Relaxed surfaces of MnPdPt (P4/mmm)

Miller indices refer to the conventional cell with roughly a = 3.9 Å, c = 11.4 Å. A slab's termination, or an adsorbate's site, needn't be the most stable one. Unless it was free, the lattice is the bulk crystal's, which may come from another functional.

A (001) slab (8 Mn, 8 Pd and 8 Pt atoms, net moment 0.5 μB), relaxed in r2SCAN with the first 12 atoms held:
24
Lattice="3.93 0 0 0 3.93 0 0 0 35.3288" pbc="T T F"
Pt 1.965 0 12.996
Pt 0 1.965 12.996
Mn 0 0 14.841
Mn 1.965 1.965 14.841
Pt 1.965 0 16.685
Pt 0 1.965 16.685
Mn 0 0 18.644
Pd 1.965 1.965 18.67
Pd 1.965 0 20.593
Pd 0 1.965 20.593
Mn 0 0 22.542
Pd 1.965 1.965 22.516
Pd 1.965 1.965 7.144
Mn 0 0 7.234
Pd 1.965 0 9.085
Pd 0 1.965 9.085
Mn 0 0 11.038
Pd 1.965 1.965 11.022
Pt 1.965 0 24.494
Pt 0 1.965 24.494
Mn 0 0 26.377
Mn 1.965 1.965 26.374
Pt 1.965 0 28.134
Pt 0 1.965 28.134

A (001) slab (8 Mn, 8 Pd and 8 Pt atoms, net moment 0.3 μB), relaxed in r2SCAN with the first 12 atoms held:
24
Lattice="3.93 0 0 0 3.93 0 0 0 35.3643" pbc="T T F"
Mn 0 0 12.892
Mn 1.965 1.965 12.892
Pt 1.965 0 14.736
Pt 0 1.965 14.736
Mn 0 0 16.695
Pd 1.965 1.965 16.721
Pd 1.965 0 18.644
Pd 0 1.965 18.644
Mn 0 0 20.593
Pd 1.965 1.965 20.567
Pt 1.965 0 22.551
Pt 0 1.965 22.551
Pd 1.965 0 7.189
Pd 0 1.965 7.189
Mn 0 0 9.061
Pd 1.965 1.965 9.071
Pt 1.965 0 11.045
Pt 0 1.965 11.045
Mn 0 0 24.395
Mn 1.965 1.965 24.405
Pt 1.965 0 26.256
Pt 0 1.965 26.256
Mn 0 0 28.126
Pd 1.965 1.965 28.251

A (100) slab (24 Mn, 24 Pd and 24 Pt atoms), relaxed in r2SCAN with the first 24 atoms held:
72
Lattice="3.93 0 0 0 23.0073 0 0 0 24.1051" pbc="T T F"
Mn 0 0 11.07
Pt 1.965 1.844 11.07
Mn 0 3.803 11.07
Pd 1.965 5.752 11.07
Mn 0 7.701 11.07
Pt 1.965 9.659 11.07
Mn 0 11.504 11.07
Pt 1.965 13.348 11.07
Mn 0 15.306 11.07
Pd 1.965 17.255 11.07
Mn 0 19.204 11.07
Pt 1.965 21.163 11.07
Mn 1.965 0 13.035
Pt 0 1.844 13.035
Pd 1.965 3.829 13.035
Pd 0 5.752 13.035
Pd 1.965 7.675 13.035
Pt 0 9.659 13.035
Mn 1.965 11.504 13.035
Pt 0 13.348 13.035
Pd 1.965 15.332 13.035
Pd 0 17.255 13.035
Pd 1.965 19.178 13.035
Pt 0 21.163 13.035
Mn 0 0 6.987
Mn 0 11.504 6.987
Pd 1.965 5.752 7.132
Pd 1.965 17.255 7.132
Pt 1.965 1.829 7.189
Mn 0 3.784 7.218
Mn 0 7.72 7.218
Pt 1.965 9.675 7.189
Pt 1.965 13.333 7.189
Mn 0 15.287 7.218
Mn 0 19.223 7.218
Pt 1.965 21.178 7.189
Mn 1.965 0 9.087
Pt 0 1.822 9.111
Pd 1.965 3.831 9.087
Pd 0 5.752 9.088
Pd 1.965 7.672 9.087
Pt 0 9.682 9.111
Mn 1.965 11.504 9.087
Pt 0 13.326 9.111
Pd 1.965 15.335 9.087
Pd 0 17.255 9.088
Pd 1.965 19.176 9.087
Pt 0 21.185 9.111
Mn 0 0 15.016
Pt 1.965 1.827 14.991
Mn 0 3.826 15.019
Pd 1.965 5.752 14.999
Mn 0 7.678 15.019
Pt 1.965 9.677 14.991
Mn 0 11.504 15.016
Pt 1.965 13.33 14.991
Mn 0 15.329 15.019
Pd 1.965 17.255 14.999
Mn 0 19.182 15.019
Pt 1.965 21.181 14.991
Pt 0 1.843 16.872
Pd 1.965 3.783 16.927
Pd 0 5.752 16.897
Pd 1.965 7.721 16.927
Pt 0 9.661 16.872
Pt 0 13.346 16.872
Pd 1.965 15.286 16.927
Pd 0 17.255 16.897
Pd 1.965 19.225 16.927
Pt 0 21.165 16.872
Mn 1.965 0 17.063
Mn 1.965 11.504 17.063

A (103) slab (32 Mn, 32 Pd and 32 Pt atoms), relaxed in r2SCAN with the first 48 atoms held:
96
Lattice="3.93 0 0 0 32.9448 0 0 0 23.9904" pbc="T T F"
Pd 0 2.61 9.937
Mn 0 10.847 9.937
Pt 0 13.541 9.885
Mn 0 16.315 9.914
Pd 0 19.083 9.937
Mn 0 27.319 9.937
Pt 0 30.013 9.885
Mn 0 32.788 9.914
Mn 0 5.378 9.959
Pt 0 8.152 9.989
Mn 0 21.85 9.959
Pt 0 24.624 9.989
Pd 1.965 1.204 11.309
Pd 1.965 3.953 11.313
Mn 1.965 9.44 11.309
Pt 1.965 12.135 11.257
Pd 1.965 14.927 11.305
Pd 1.965 17.676 11.309
Pd 1.965 20.426 11.313
Mn 1.965 25.912 11.309
Pt 1.965 28.607 11.257
Pd 1.965 31.399 11.305
Pt 1.965 6.746 11.361
Pt 1.965 23.218 11.361
Pt 0 10.728 12.629
Pt 0 27.201 12.629
Mn 0 2.565 12.704
Pt 0 5.339 12.734
Mn 0 8.034 12.681
Mn 0 13.502 12.659
Pd 0 16.27 12.681
Mn 0 19.037 12.704
Pt 0 21.812 12.734
Mn 0 24.506 12.681
Mn 0 29.975 12.659
Pd 0 32.742 12.681
Pt 1.965 9.322 14.001
Pd 1.965 12.114 14.05
Pt 1.965 25.794 14.001
Pd 1.965 28.586 14.05
Pd 1.965 1.14 14.058
Pt 1.965 3.933 14.106
Mn 1.965 6.627 14.054
Pd 1.965 14.863 14.054
Pd 1.965 17.613 14.058
Pt 1.965 20.405 14.106
Mn 1.965 23.1 14.054
Pd 1.965 31.336 14.054
Mn 0 13.698 7.152
Mn 0 30.17 7.152
Mn 0 2.637 7.307
Pd 0 5.408 7.292
Mn 0 8.195 7.349
Pt 0 11.035 7.349
Pt 0 16.358 7.325
Mn 0 19.109 7.307
Pd 0 21.88 7.292
Mn 0 24.667 7.349
Pt 0 27.507 7.349
Pt 0 32.83 7.325
Pt 1.965 14.906 8.423
Pt 1.965 31.379 8.423
Pd 1.965 1.284 8.488
Pd 1.965 4.006 8.508
Pd 1.965 6.775 8.506
Pt 1.965 9.547 8.536
Mn 1.965 12.272 8.519
Pd 1.965 17.756 8.488
Pd 1.965 20.478 8.508
Pd 1.965 23.247 8.506
Pt 1.965 26.019 8.536
Mn 1.965 28.745 8.519
Pt 0 7.931 15.369
Mn 0 10.702 15.44
Pd 0 13.471 15.431
Pt 0 24.404 15.369
Mn 0 27.175 15.44
Pd 0 29.944 15.431
Mn 0 5.228 15.46
Mn 0 16.204 15.48
Mn 0 21.7 15.46
Mn 0 32.677 15.48
Pt 0 2.562 15.551
Pt 0 19.034 15.551
Pt 1.965 6.44 16.64
Pt 1.965 22.913 16.64
Pt 1.965 1.083 16.716
Pd 1.965 9.305 16.738
Pd 1.965 12.027 16.72
Pt 1.965 17.555 16.716
Pd 1.965 25.777 16.738
Pd 1.965 28.499 16.72
Mn 1.965 3.764 16.797
Pd 1.965 14.864 16.754
Mn 1.965 20.236 16.797
Pd 1.965 31.336 16.754

A (102) slab (32 Mn, 32 Pd and 32 Pt atoms), relaxed in r2SCAN with the first 40 atoms held:
96
Lattice="3.93 0 0 0 27.865 0 0 0 27.7181" pbc="T T F"
Pd 1.965 4.749 11.425
Mn 0 11.715 11.425
Pd 1.965 18.682 11.425
Mn 0 25.648 11.425
Pd 1.965 2.053 11.963
Pt 0 9.084 12.007
Pd 1.965 15.985 11.963
Pt 0 23.016 12.007
Mn 0 6.358 12.525
Pt 1.965 13.238 12.466
Mn 0 20.291 12.525
Pt 1.965 27.171 12.466
Pd 0 3.641 13.048
Mn 1.965 10.607 13.048
Pd 0 17.573 13.048
Mn 1.965 24.539 13.048
Mn 0 0.923 13.571
Pt 1.965 7.975 13.63
Mn 0 14.855 13.571
Pt 1.965 21.908 13.63
Pd 1.965 5.228 14.133
Pt 0 12.13 14.088
Pd 1.965 19.161 14.133
Pt 0 26.062 14.088
Pd 1.965 2.532 14.67
Mn 0 9.498 14.67
Pd 1.965 16.464 14.67
Mn 0 23.431 14.67
Pd 1.965 13.768 15.208
Pd 1.965 27.701 15.208
Pt 0 6.867 15.252
Pt 0 20.799 15.252
Pt 1.965 11.021 15.711
Pt 1.965 24.953 15.711
Mn 0 4.141 15.77
Mn 0 18.074 15.77
Pd 0 1.423 16.293
Mn 1.965 8.39 16.293
Pd 0 15.356 16.293
Mn 1.965 22.322 16.293
Pt 1.965 12.452 7.335
Pt 1.965 26.384 7.335
Pd 1.965 9.643 7.714
Pd 1.965 23.576 7.714
Mn 0 0.093 8.11
Mn 0 14.025 8.11
Pd 1.965 6.99 8.262
Pd 1.965 20.923 8.262
Pd 1.965 4.191 8.79
Pt 0 11.275 8.81
Pd 1.965 18.124 8.79
Pt 0 25.207 8.81
Pt 1.965 1.515 9.222
Pt 1.965 15.447 9.222
Mn 0 8.546 9.251
Mn 0 22.479 9.251
Pd 0 5.832 9.805
Mn 1.965 12.834 9.823
Pd 0 19.765 9.805
Mn 1.965 26.766 9.823
Mn 0 3.132 10.279
Mn 0 17.065 10.279
Pt 1.965 10.183 10.392
Pt 1.965 24.115 10.392
Pt 0 0.415 10.841
Pt 0 14.347 10.841
Pd 1.965 7.44 10.894
Pd 1.965 21.373 10.894
Mn 0 12.645 16.821
Mn 0 26.578 16.821
Pt 1.965 5.757 16.897
Pt 1.965 19.689 16.897
Pt 0 9.919 17.318
Pt 0 23.852 17.318
Pd 1.965 3.026 17.481
Pd 1.965 16.958 17.481
Mn 0 7.273 17.901
Mn 0 21.206 17.901
Pd 1.965 0.341 17.971
Pd 1.965 14.273 17.971
Pt 0 4.632 18.465
Pd 1.965 11.553 18.519
Pt 0 18.565 18.465
Pd 1.965 25.486 18.519
Mn 0 1.919 18.884
Mn 0 15.851 18.884
Pt 1.965 8.809 18.997
Pt 1.965 22.741 18.997
Pd 0 13.137 19.437
Pd 0 27.069 19.437
Mn 1.965 6.062 19.588
Mn 1.965 19.995 19.588
Mn 0 10.371 19.919
Mn 0 24.304 19.919
Pt 0 7.645 20.429
Pt 0 21.577 20.429
